Relaxed structures from a DFT study of an O vacancy holding one H in amorphous InGaZnO4 of low density (4.75 g/cm³)

They can include metastable forms and reference structures, such as a clean host or a free molecule. Learned potentials proposed many of the starting structures, and made any amorphous part.

A periodic cell (Ga24HIn24O95Zn24, charge -1), relaxed in HSE06:
168
Lattice="13.7735 0 0 0 13.7735 0 0 0 13.7735" pbc="T T T"
O 3.474 9.738 0.11
Ga 13.161 1.461 0.215
O 11.779 0.256 0.287
O 10.256 5.243 0.356
O 2.585 6.989 0.414
O 5.748 7.732 0.403
O 8.558 2.211 0.555
O 5.33 2.818 0.616
Ga 1.879 10.755 0.592
In 10.599 8.894 0.674
Zn 12.062 12.199 0.704
Zn 4.717 1.027 0.813
Ga 2.682 5.153 0.767
Ga 7.526 7.162 0.799
O 3.029 0.203 0.995
O 6.77 10.835 0.963
Zn 6.949 12.703 1.023
O 12.643 4.922 1.328
O 7.462 5.35 1.408
In 4.092 7.676 1.68
O 13.393 2.033 1.945
Zn 5.729 4.198 1.893
Ga 11.06 5.675 1.945
O 4.158 5.373 1.951
O 8.617 13.282 1.964
O 6.001 0.359 2.155
O 1.646 4.484 2.212
O 11.03 7.485 2.223
O 9.86 10.046 2.31
O 2.289 11.342 2.292
In 7.917 1.398 2.376
Ga 13.698 3.828 2.36
Zn 7.735 9.974 2.355
O 7.669 8.008 2.572
O 11.799 12.53 2.603
O 4.807 9.458 2.846
In 2.352 13.554 2.86
Zn 12.694 0.406 3.004
O 7.095 3.174 3.106
In 9.877 12.037 3.083
Zn 8.211 4.802 3.186
O 10.141 4.848 3.349
Ga 3.712 10.855 3.293
O 3.158 7.423 3.509
Zn 10.074 8.455 3.482
O 3.648 1.391 3.711
Ga 5.182 0.35 3.798
In 2.663 5.453 3.75
O 0.63 13.75 3.838
O 4.093 12.587 3.924
O 8.058 11.05 4.034
O 13.085 4.108 4.053
O 9.482 2.095 4.33
O 7.017 5.827 4.443
Ga 7.508 7.547 4.36
In 11.184 3.466 4.519
O 6.761 0.589 4.688
O 3.988 4.159 4.721
In 4.362 8.576 4.745
O 12.092 1.271 4.759
Zn 7.613 2.412 4.928
O 9.085 8.25 5.031
O 3.278 10.294 5.048
O 9.716 12.957 5.014
Ga 3.235 2.521 5.13
Zn 7.741 12.776 5.057
Ga 10.412 0.792 5.357
O 1.448 5.763 5.432
O 1.444 2.617 5.527
O 6.453 8.659 5.536
In 0.307 0.842 5.707
In 5.604 4.962 5.723
In 8.196 9.995 5.853
Zn 3.114 11.972 5.891
In 0.199 4.256 6.065
O 4.408 7.033 6.085
O 6.757 3.355 6.226
O 11.903 3.861 6.448
O 1.839 13.359 6.416
O 4.051 1.692 6.536
Zn 2.672 6.437 6.718
O 7.259 11.758 6.66
O 10.258 1.503 7.071
Zn 5.766 2.138 7.292
O 4.229 12.718 7.329
Ga 3.093 0.424 7.477
In 5.83 7.742 7.467
O 13.312 1.57 7.55
O 6.055 5.576 7.643
O 9.271 9.984 7.607
O 6.844 0.584 7.667
Ga 11.717 2.519 7.717
O 3.471 4.903 7.732
Ga 5.997 12.74 7.681
Zn 8.684 0.913 8.005
O 0.598 4.299 8.268
O 7.677 7.505 8.318
O 2.052 7.16 8.462
In 8.421 11.477 8.741
Zn 0.9 2.286 8.792
Ga 7.377 5.788 8.932
O 4.901 8.921 8.868
O 2.47 1.178 8.986
O 5.64 3.005 9.04
Ga 2.06 5.225 8.977
Zn 8.996 8.685 9.001
Ga 4.796 4.646 9.055
O 9.435 13.152 9.077
O 6.4 11.825 9.184
O 11.5 3.188 9.43
O 8.801 5.014 9.634
O 12.565 6.679 9.563
Zn 3.365 8.144 9.683
O 8.39 1.792 9.813
In 0.496 7.837 9.874
O 5.92 5.772 10.118
Ga 6.547 1.965 10.228
Zn 9.647 3.372 10.192
O 3.292 4.441 10.198
In 5.986 10.101 10.222
In 13.128 4.747 10.302
O 8.122 10.102 10.302
O 5.462 0.478 10.487
Ga 9.409 0.317 10.621
Zn 3.519 1.082 10.562
O 0.363 2.786 10.618
O 1.222 5.903 10.658
O 9.524 7.929 10.667
O 1.962 9.033 10.693
Zn 12.423 2.007 10.952
O 12.896 9.084 10.977
In 11.473 7.502 11.137
O 11.073 0.766 11.152
Zn 9.008 6.055 11.26
O 3.673 7.148 11.457
Ga 2.862 5.422 11.696
H 10.582 5.876 11.668
O 6.292 8.665 11.775
O 3.251 13.282 11.844
O 6.557 2.798 11.896
Zn 8.305 8.905 11.883
O 5.341 11.217 11.861
Ga 5.093 13.023 11.854
In 5.695 6.62 12.035
O 3.517 2.277 12.066
O 9.639 3.321 12.119
Zn 1.635 2.771 12.152
O 8.72 0.191 12.294
In 2.391 8.395 12.63
Ga 4.915 3.265 12.656
O 7.65 6.04 12.655
O 4.493 5.042 12.759
Ga 12.98 9.445 12.789
O 0.896 1.19 13.02
Zn 7.301 1.323 12.961
O 12.166 2.625 12.975
O 1.885 4.514 13.026
In 12.032 4.741 13
In 10.298 1.456 13.081
O 11.908 7.909 13.15
Ga 2.076 13.563 13.217
O 5.956 13.709 13.349
In 5.558 9.845 13.448
In 8.504 4.261 13.587
O 0.824 9.377 13.641
O 8.67 8.44 13.741
O 11.786 10.53 13.68
O 1 12.175 13.697

A periodic cell (Ga24HIn24O95Zn24, charge +1), relaxed in r2SCAN:
168
Lattice="13.7735 0 0 0 13.7735 0 0 0 13.7735" pbc="T T T"
O 8.67 8.377 0.041
Ga 13.009 1.724 0.129
O 3.484 9.741 0.136
O 0.879 12.272 0.152
O 11.933 0.246 0.318
O 8.572 2.194 0.405
O 10.231 5.28 0.376
O 2.581 7.003 0.378
O 5.75 7.726 0.427
O 5.449 2.793 0.552
Ga 1.896 10.789 0.617
Ga 2.75 5.152 0.651
In 10.594 8.996 0.709
Zn 12.647 12.188 0.737
Zn 4.726 1.043 0.879
O 6.822 10.878 0.949
Zn 6.973 12.739 0.895
O 2.994 0.311 1.006
Ga 7.504 7.226 0.957
O 12.673 5.149 1.372
O 7.44 5.417 1.511
O 8.892 13.428 1.582
In 4.056 7.739 1.663
O 13.242 2.204 1.885
Zn 5.696 4.179 1.91
O 4.18 5.383 1.918
Ga 11.008 5.758 1.988
O 1.695 4.481 2.121
O 6.162 0.352 2.161
In 8.008 1.467 2.348
Ga 13.723 3.956 2.314
O 10.956 7.553 2.267
O 9.801 10.102 2.319
O 2.389 11.378 2.289
Zn 7.607 10.042 2.464
O 11.941 12.55 2.551
O 7.642 8.078 2.679
O 4.914 9.479 2.833
Zn 12.721 0.502 2.9
In 9.988 12.074 2.945
In 2.41 13.559 2.892
O 7.089 3.206 3.07
Zn 8.181 4.856 3.284
Ga 3.823 10.881 3.287
O 10.117 4.846 3.354
O 3.169 7.458 3.502
Zn 10.004 8.52 3.516
O 3.742 1.413 3.64
In 2.721 5.45 3.672
O 0.632 0.052 3.763
Ga 5.27 0.367 3.803
O 4.192 12.61 3.917
O 13.098 4.202 4.008
O 8.012 11.092 4.067
O 9.439 2.051 4.168
In 11.223 3.45 4.441
O 7.035 5.86 4.535
Ga 7.519 7.584 4.468
O 12.079 1.328 4.684
O 4.041 4.136 4.656
In 4.415 8.575 4.738
O 6.794 0.623 4.778
Zn 7.635 2.462 4.904
O 9.739 12.954 4.852
O 3.364 10.317 5.034
Zn 7.761 12.784 5.05
Ga 3.269 2.511 5.08
O 9.104 8.302 5.109
Ga 10.402 0.786 5.239
O 1.506 5.747 5.368
O 1.472 2.589 5.463
O 6.472 8.718 5.62
In 0.35 0.805 5.668
In 5.571 4.968 5.771
In 8.244 10.051 5.943
Zn 3.232 11.968 5.908
In 0.232 4.241 5.958
O 4.445 7.013 6.073
O 6.809 3.38 6.234
O 11.925 3.794 6.405
O 1.937 13.358 6.354
O 4.087 1.66 6.478
Zn 2.703 6.418 6.664
O 7.434 11.869 6.753
O 10.203 1.435 6.985
Zn 5.804 2.099 7.198
O 4.314 12.708 7.379
Ga 3.155 0.416 7.475
O 13.291 1.454 7.517
In 5.836 7.767 7.495
Ga 11.702 2.407 7.605
O 3.5 4.836 7.663
O 6.04 5.593 7.689
O 9.315 9.872 7.727
Ga 6.077 12.699 7.805
O 6.816 0.608 7.922
Zn 8.705 0.8 8.011
O 0.623 4.214 8.145
O 2.083 7.098 8.422
O 7.613 7.548 8.518
Zn 0.845 2.163 8.778
Ga 2.087 5.165 8.889
O 4.888 8.941 8.888
In 8.593 11.391 8.899
O 2.441 1.14 8.974
O 5.569 2.929 8.955
Ga 4.794 4.588 9.043
Ga 7.341 5.786 8.981
Zn 9.106 8.534 9.145
O 9.514 13.155 9.191
O 11.436 3.1 9.34
O 6.556 11.736 9.265
O 12.502 6.621 9.409
O 8.86 5.014 9.475
Zn 3.365 8.129 9.659
In 13.064 4.659 9.815
In 0.479 7.772 9.799
O 8.342 1.747 9.852
Zn 9.533 3.3 9.908
Ga 6.421 1.803 10.093
O 3.262 4.395 10.167
O 5.922 5.622 10.201
In 6.085 10.002 10.26
O 8.283 9.94 10.428
O 5.303 0.355 10.463
O 0.177 2.81 10.548
O 1.108 5.788 10.535
Zn 3.395 1.02 10.609
O 1.935 8.987 10.641
Ga 9.299 0.331 10.726
O 9.616 7.572 10.819
O 12.892 8.915 11.011
Zn 12.234 2.056 11.066
Zn 8.922 5.781 11.258
In 11.612 7.239 11.259
O 3.636 7.089 11.42
O 10.812 0.926 11.521
Ga 2.743 5.405 11.624
O 6.428 2.713 11.752
O 6.316 8.574 11.801
O 9.551 3.828 11.871
Zn 8.349 8.687 11.949
O 5.306 11.154 11.852
Ga 4.955 12.945 11.882
O 3.1 13.226 11.924
O 3.384 2.255 12.087
Zn 1.511 2.832 12.087
In 5.643 6.542 12.094
H 10.377 3.475 12.258
O 8.441 13.726 12.309
Ga 4.842 3.211 12.61
In 2.396 8.418 12.597
O 7.6 5.906 12.653
O 4.336 4.978 12.825
Ga 12.963 9.431 12.794
Zn 7.138 1.342 12.903
O 12.125 2.979 12.879
O 0.754 1.267 12.974
O 1.721 4.574 12.973
In 12.149 5.096 13.1
O 11.898 7.921 13.268
Ga 1.959 13.677 13.293
O 5.824 13.698 13.351
In 5.596 9.829 13.461
In 10.004 0.575 13.566
O 0.851 9.468 13.585
In 8.452 4.292 13.749
O 11.865 10.607 13.699

A periodic cell (Ga24HIn24O95Zn24, charge +1), relaxed in HSE06:
168
Lattice="13.7735 0 0 0 13.7735 0 0 0 13.7735" pbc="T T T"
Ga 13.004 1.726 0.136
O 8.68 8.37 0.051
O 3.474 9.776 0.102
O 0.876 12.267 0.127
O 11.915 0.258 0.296
O 8.566 2.213 0.4
O 10.229 5.272 0.408
O 2.583 7.026 0.389
O 5.431 2.786 0.531
O 5.748 7.749 0.45
Ga 1.882 10.788 0.608
Ga 2.698 5.181 0.686
In 10.599 8.999 0.718
Zn 12.633 12.196 0.714
Zn 4.711 1.032 0.853
Zn 6.968 12.73 0.878
O 2.973 0.312 1.012
Ga 7.494 7.257 0.983
O 6.814 10.87 0.95
O 12.661 5.149 1.382
O 7.435 5.434 1.488
O 8.893 13.451 1.595
In 4.065 7.71 1.678
O 13.245 2.205 1.887
Zn 5.694 4.185 1.862
O 4.154 5.366 1.907
Ga 11.01 5.772 2.011
O 6.144 0.35 2.135
O 1.659 4.513 2.148
In 7.976 1.465 2.323
Ga 13.696 3.955 2.333
O 10.966 7.568 2.279
O 9.835 10.126 2.324
O 2.352 11.375 2.287
Zn 7.645 10.058 2.459
O 11.949 12.572 2.535
O 7.642 8.096 2.692
O 4.854 9.471 2.839
Zn 12.743 0.509 2.936
In 10.013 12.098 2.943
In 2.413 13.558 2.894
O 7.111 3.206 3.043
Zn 8.183 4.866 3.264
Ga 3.773 10.873 3.292
O 10.121 4.871 3.377
O 3.196 7.423 3.514
Zn 10.054 8.562 3.542
O 3.743 1.401 3.664
In 2.701 5.443 3.697
O 0.659 0.059 3.789
Ga 5.266 0.346 3.781
O 4.178 12.6 3.888
O 13.08 4.189 4.027
O 8.045 11.081 4.076
O 9.47 2.085 4.21
In 11.205 3.473 4.475
O 7.037 5.874 4.521
Ga 7.533 7.595 4.474
O 6.812 0.606 4.714
O 12.098 1.325 4.714
O 4.017 4.143 4.68
In 4.406 8.581 4.741
O 9.753 12.976 4.835
Zn 7.634 2.447 4.884
O 3.336 10.305 5.04
Zn 7.781 12.775 5.049
Ga 3.269 2.503 5.098
O 9.114 8.312 5.109
Ga 10.419 0.798 5.253
O 1.491 5.742 5.383
O 1.469 2.584 5.479
O 6.474 8.717 5.617
In 0.356 0.8 5.689
In 5.58 4.974 5.738
In 8.246 10.047 5.946
In 0.232 4.233 5.969
Zn 3.187 11.926 5.958
O 4.434 7.044 6.085
O 6.77 3.364 6.189
O 11.931 3.789 6.422
O 1.915 13.334 6.391
O 4.07 1.65 6.501
Zn 2.693 6.433 6.673
O 7.422 11.853 6.737
O 10.216 1.414 7.008
Zn 5.8 2.095 7.201
O 4.311 12.691 7.386
Ga 3.15 0.395 7.486
O 13.294 1.446 7.528
In 5.839 7.765 7.491
Ga 11.709 2.398 7.615
O 6.04 5.592 7.645
O 3.493 4.864 7.678
O 9.322 9.883 7.719
Ga 6.079 12.681 7.797
O 6.821 0.588 7.884
Zn 8.711 0.769 8.03
O 0.634 4.217 8.152
O 2.065 7.111 8.432
O 7.648 7.521 8.437
Zn 0.845 2.151 8.795
Ga 2.089 5.178 8.904
Ga 7.352 5.772 8.919
O 4.917 8.918 8.908
In 8.596 11.367 8.911
O 2.437 1.118 8.982
O 5.589 2.944 8.951
Ga 4.798 4.598 9.03
Zn 9.111 8.515 9.122
O 6.565 11.706 9.245
O 9.501 13.125 9.22
O 11.446 3.102 9.344
O 8.845 4.982 9.443
O 12.514 6.606 9.43
Zn 3.356 8.145 9.658
In 13.083 4.657 9.808
In 0.479 7.763 9.816
O 8.336 1.726 9.856
Zn 9.534 3.284 9.905
Ga 6.416 1.807 10.093
O 5.932 5.664 10.143
O 3.28 4.419 10.167
In 6.091 9.996 10.272
O 8.277 9.91 10.412
O 5.311 0.35 10.457
O 1.121 5.788 10.546
Zn 3.398 1.004 10.613
O 0.176 2.823 10.555
Ga 9.294 0.318 10.74
O 1.924 8.982 10.652
O 9.633 7.556 10.806
O 12.888 8.899 11.014
Zn 12.229 2.067 11.073
Zn 8.927 5.765 11.215
In 11.618 7.228 11.272
O 3.644 7.112 11.434
O 10.797 0.941 11.522
Ga 2.782 5.419 11.632
O 6.42 2.704 11.744
O 6.321 8.577 11.82
O 9.561 3.832 11.868
Zn 8.359 8.658 11.948
O 5.322 11.152 11.852
Ga 4.958 12.938 11.873
O 3.107 13.227 11.935
O 3.385 2.266 12.067
Zn 1.514 2.84 12.1
In 5.666 6.542 12.051
H 10.385 3.477 12.247
O 8.448 13.727 12.328
Ga 4.839 3.222 12.592
O 7.605 5.885 12.606
In 2.401 8.433 12.601
O 4.388 4.995 12.778
Ga 12.956 9.43 12.793
Zn 7.133 1.348 12.902
O 12.13 2.987 12.887
O 0.753 1.275 12.987
O 1.765 4.584 12.978
In 12.12 5.095 13.117
O 11.883 7.936 13.269
Ga 1.949 13.675 13.292
O 5.825 13.694 13.336
In 5.583 9.83 13.467
In 9.997 0.601 13.567
O 0.844 9.463 13.58
In 8.462 4.316 13.736
O 11.856 10.605 13.69

A periodic cell (Ga24HIn24O95Zn24, charge +1), relaxed in r2SCAN:
168
Lattice="13.7735 0 0 0 13.7735 0 0 0 13.7735" pbc="T T T"
O 8.745 8.398 0.001
Ga 13.084 1.66 0.145
O 3.505 9.785 0.08
O 0.889 12.25 0.118
O 11.958 0.209 0.281
O 8.562 2.166 0.389
O 2.576 7.04 0.357
O 5.762 7.759 0.404
H 12.607 7.336 0.455
O 5.395 2.79 0.562
Ga 2.652 5.188 0.65
O 9.944 5.364 0.56
Ga 1.94 10.799 0.606
Zn 12.649 12.167 0.721
Ga 7.538 7.144 0.817
In 10.582 9.032 0.764
Zn 4.737 1.024 0.882
O 6.866 10.866 0.944
Zn 7.002 12.726 0.911
O 3.023 0.247 1.003
O 12.467 5.087 1.266
O 7.303 5.351 1.468
O 8.913 13.43 1.581
In 4.097 7.693 1.651
O 13.241 2.188 1.892
Zn 5.638 4.177 1.906
O 4.095 5.36 1.887
O 1.553 4.585 2.093
Ga 10.916 5.751 2.068
O 6.173 0.335 2.163
Ga 13.593 3.992 2.248
In 8.015 1.462 2.341
O 11.03 7.566 2.296
O 2.391 11.361 2.292
O 9.831 10.1 2.375
Zn 7.6 9.987 2.465
O 11.946 12.529 2.529
O 7.708 8.016 2.602
O 4.933 9.472 2.815
Zn 12.712 0.489 2.908
In 9.986 12.084 2.949
In 2.412 13.545 2.894
O 7.055 3.166 3.068
Zn 8.101 4.846 3.23
Ga 3.838 10.87 3.275
O 10.03 4.9 3.464
O 3.182 7.449 3.482
Zn 10.024 8.488 3.542
O 3.742 1.399 3.633
In 2.666 5.453 3.648
O 0.626 0.021 3.755
Ga 5.275 0.358 3.8
O 4.197 12.6 3.91
O 13.013 4.241 3.968
O 8.003 11.067 4.058
O 9.426 2.055 4.184
Ga 7.503 7.557 4.404
In 11.164 3.468 4.478
O 6.931 5.861 4.472
O 3.999 4.145 4.618
O 12.073 1.321 4.682
In 4.42 8.569 4.722
O 6.787 0.6 4.79
Zn 7.593 2.455 4.899
O 9.734 12.951 4.853
O 3.367 10.309 5.019
Zn 7.755 12.76 5.042
Ga 3.26 2.512 5.059
O 9.079 8.252 5.098
Ga 10.396 0.785 5.242
O 1.45 2.585 5.402
O 1.475 5.76 5.353
O 6.472 8.705 5.58
In 0.343 0.795 5.653
In 5.507 4.983 5.775
In 0.215 4.23 5.906
In 8.247 10.017 5.928
Zn 3.245 11.966 5.886
O 4.424 7.041 6.09
O 6.75 3.391 6.206
O 1.945 13.358 6.333
O 11.935 3.791 6.418
O 4.071 1.692 6.479
Zn 2.682 6.432 6.638
O 7.435 11.841 6.745
O 10.208 1.452 6.981
Zn 5.791 2.113 7.219
O 4.334 12.716 7.348
Ga 3.167 0.412 7.45
O 13.288 1.438 7.509
In 5.853 7.79 7.482
Ga 11.701 2.402 7.619
O 3.569 4.849 7.613
O 6.097 5.63 7.662
O 9.352 9.887 7.696
Ga 6.096 12.718 7.78
O 6.835 0.624 7.886
Zn 8.708 0.868 8.025
O 0.692 4.175 8.083
O 2.086 7.08 8.408
O 7.644 7.608 8.499
Zn 0.865 2.109 8.758
Ga 2.138 5.14 8.844
In 8.599 11.414 8.843
Ga 7.412 5.832 8.943
O 4.89 8.96 8.877
O 2.469 1.112 8.967
O 5.617 2.965 8.973
Ga 4.864 4.638 9.017
Zn 9.163 8.562 9.142
O 9.509 13.182 9.16
O 6.565 11.776 9.257
O 11.456 3.108 9.354
O 12.523 6.558 9.358
O 8.902 5.046 9.47
Zn 3.338 8.168 9.61
In 13.113 4.595 9.71
In 0.47 7.693 9.808
O 8.379 1.799 9.885
Ga 6.474 1.882 10.141
Zn 9.579 3.371 10.133
O 3.326 4.427 10.119
O 5.987 5.67 10.173
In 6.11 10.027 10.232
O 8.309 9.979 10.391
O 5.368 0.421 10.499
O 0.205 2.777 10.511
O 1.123 5.726 10.501
Zn 3.44 1.043 10.593
O 1.873 8.981 10.611
Ga 9.302 0.326 10.711
O 9.683 7.622 10.825
Zn 12.239 2.049 11.058
O 12.829 8.72 11.132
Zn 8.904 5.846 11.275
In 11.63 6.984 11.273
O 3.628 7.119 11.37
O 10.821 0.911 11.5
Ga 2.79 5.397 11.594
O 6.491 2.775 11.82
O 6.35 8.617 11.78
O 5.338 11.172 11.833
Zn 8.392 8.742 11.916
Ga 4.998 12.958 11.867
O 3.144 13.232 11.896
O 3.401 2.289 12.048
O 9.627 4.098 11.967
In 5.638 6.601 12.04
Zn 1.504 2.83 12.072
O 8.46 13.709 12.298
Ga 4.843 3.239 12.617
In 2.432 8.442 12.564
O 7.573 6.066 12.719
O 4.387 5.017 12.758
Ga 13.028 9.438 12.799
Zn 7.147 1.3 12.895
O 12.278 2.897 12.857
O 1.767 4.571 12.933
O 0.821 1.241 12.975
In 11.518 4.788 13.013
Ga 2.003 13.645 13.273
In 5.623 9.849 13.448
O 5.845 13.681 13.363
In 10.031 0.606 13.536
In 8.307 4.242 13.647
O 12.145 7.867 13.559
O 0.888 9.469 13.588
O 11.851 10.554 13.658

A periodic cell (Ga24HIn24O95Zn24, charge +1), relaxed in HSE06:
168
Lattice="13.7735 0 0 0 13.7735 0 0 0 13.7735" pbc="T T T"
O 8.761 8.401 0.003
O 3.494 9.832 0.033
O 0.88 12.247 0.09
Ga 13.071 1.668 0.151
O 11.936 0.224 0.254
O 8.555 2.179 0.39
O 2.582 7.066 0.374
O 5.756 7.774 0.415
O 5.374 2.783 0.544
H 12.616 7.355 0.475
O 9.967 5.356 0.575
Ga 1.926 10.805 0.592
Ga 2.6 5.22 0.684
Zn 12.631 12.177 0.691
Ga 7.531 7.162 0.811
In 10.588 9.032 0.771
Zn 4.716 1.013 0.855
O 6.854 10.856 0.94
Zn 6.99 12.716 0.888
O 2.994 0.253 1.007
O 12.472 5.091 1.285
O 7.311 5.359 1.451
O 8.907 13.446 1.598
In 4.113 7.654 1.67
O 13.24 2.188 1.895
Zn 5.643 4.184 1.856
O 4.074 5.344 1.879
O 6.144 0.326 2.132
O 1.527 4.608 2.122
Ga 10.929 5.765 2.082
In 7.971 1.448 2.321
Ga 13.575 3.986 2.272
O 11.041 7.579 2.306
O 2.359 11.362 2.283
Zn 7.648 9.998 2.447
O 9.867 10.123 2.376
O 11.949 12.553 2.506
O 7.701 8.025 2.593
O 4.867 9.458 2.818
Zn 12.736 0.492 2.945
In 10.008 12.106 2.948
In 2.414 13.545 2.896
O 7.087 3.163 3.047
Zn 8.111 4.853 3.218
Ga 3.786 10.857 3.278
O 10.041 4.92 3.474
O 3.211 7.408 3.498
Zn 10.082 8.53 3.569
O 3.744 1.383 3.66
In 2.654 5.44 3.674
O 0.653 0.024 3.781
Ga 5.27 0.331 3.778
O 4.181 12.584 3.89
O 13.001 4.218 3.992
O 8.037 11.056 4.059
O 9.468 2.089 4.238
Ga 7.514 7.569 4.39
In 11.148 3.493 4.514
O 6.943 5.872 4.461
O 3.981 4.145 4.646
O 6.818 0.584 4.705
O 12.101 1.303 4.719
In 4.41 8.572 4.726
O 9.753 12.971 4.838
Zn 7.605 2.442 4.885
O 3.336 10.293 5.023
Zn 7.781 12.751 5.042
Ga 3.261 2.5 5.081
O 9.084 8.262 5.087
Ga 10.42 0.794 5.265
O 1.45 2.574 5.425
O 1.464 5.749 5.368
O 6.473 8.7 5.568
In 0.347 0.787 5.677
In 5.524 4.988 5.743
In 0.218 4.218 5.92
In 8.245 10.011 5.922
Zn 3.202 11.926 5.926
O 4.421 7.062 6.097
O 6.716 3.373 6.166
O 11.943 3.785 6.436
O 1.92 13.331 6.372
O 4.057 1.674 6.503
Zn 2.678 6.441 6.647
O 7.423 11.822 6.725
O 10.225 1.427 7.012
Zn 5.787 2.111 7.223
O 4.329 12.695 7.351
Ga 3.159 0.386 7.463
O 13.291 1.432 7.525
In 5.858 7.784 7.473
Ga 11.708 2.394 7.634
O 3.559 4.874 7.63
O 6.093 5.623 7.627
O 9.356 9.899 7.679
O 6.842 0.602 7.83
Ga 6.096 12.701 7.765
Zn 8.711 0.843 8.047
O 0.699 4.18 8.092
O 2.071 7.092 8.417
O 7.679 7.576 8.411
Zn 0.863 2.095 8.78
In 8.599 11.395 8.841
Ga 2.137 5.153 8.86
Ga 7.421 5.819 8.89
O 4.918 8.935 8.891
O 2.462 1.087 8.974
O 5.633 2.979 8.969
Ga 4.866 4.649 9.006
Zn 9.161 8.547 9.113
O 6.571 11.75 9.232
O 9.493 13.153 9.191
O 11.466 3.118 9.36
O 12.536 6.548 9.371
O 8.881 5.018 9.461
Zn 3.331 8.182 9.61
In 13.126 4.594 9.702
In 0.473 7.686 9.822
O 8.365 1.778 9.892
Ga 6.462 1.889 10.145
Zn 9.576 3.358 10.141
O 3.341 4.454 10.122
O 5.997 5.713 10.126
In 6.112 10.027 10.239
O 8.299 9.953 10.366
O 5.368 0.417 10.488
O 0.203 2.791 10.519
O 1.131 5.728 10.509
Zn 3.437 1.03 10.598
O 1.863 8.974 10.623
Ga 9.293 0.315 10.728
O 9.686 7.607 10.808
Zn 12.231 2.069 11.073
O 12.825 8.704 11.138
Zn 8.898 5.835 11.255
In 11.627 6.981 11.262
O 3.634 7.142 11.388
O 10.793 0.945 11.506
Ga 2.823 5.413 11.604
O 6.477 2.765 11.812
O 6.353 8.627 11.793
O 5.351 11.174 11.827
Zn 8.402 8.729 11.909
Ga 4.995 12.955 11.856
O 3.145 13.236 11.908
O 3.395 2.304 12.03
O 9.631 4.107 11.972
In 5.658 6.608 12.004
Zn 1.5 2.843 12.088
O 8.463 13.707 12.319
Ga 4.836 3.248 12.603
In 2.438 8.457 12.571
O 4.434 5.03 12.715
O 7.577 6.074 12.712
Ga 13.023 9.43 12.8
Zn 7.141 1.309 12.896
O 12.289 2.923 12.868
O 1.803 4.589 12.941
O 0.813 1.253 12.989
In 11.529 4.808 13.023
Ga 1.986 13.648 13.271
O 5.841 13.681 13.344
In 5.607 9.852 13.449
In 10.018 0.629 13.539
O 12.148 7.875 13.582
O 0.883 9.466 13.582
O 11.84 10.546 13.644
In 8.337 4.265 13.652
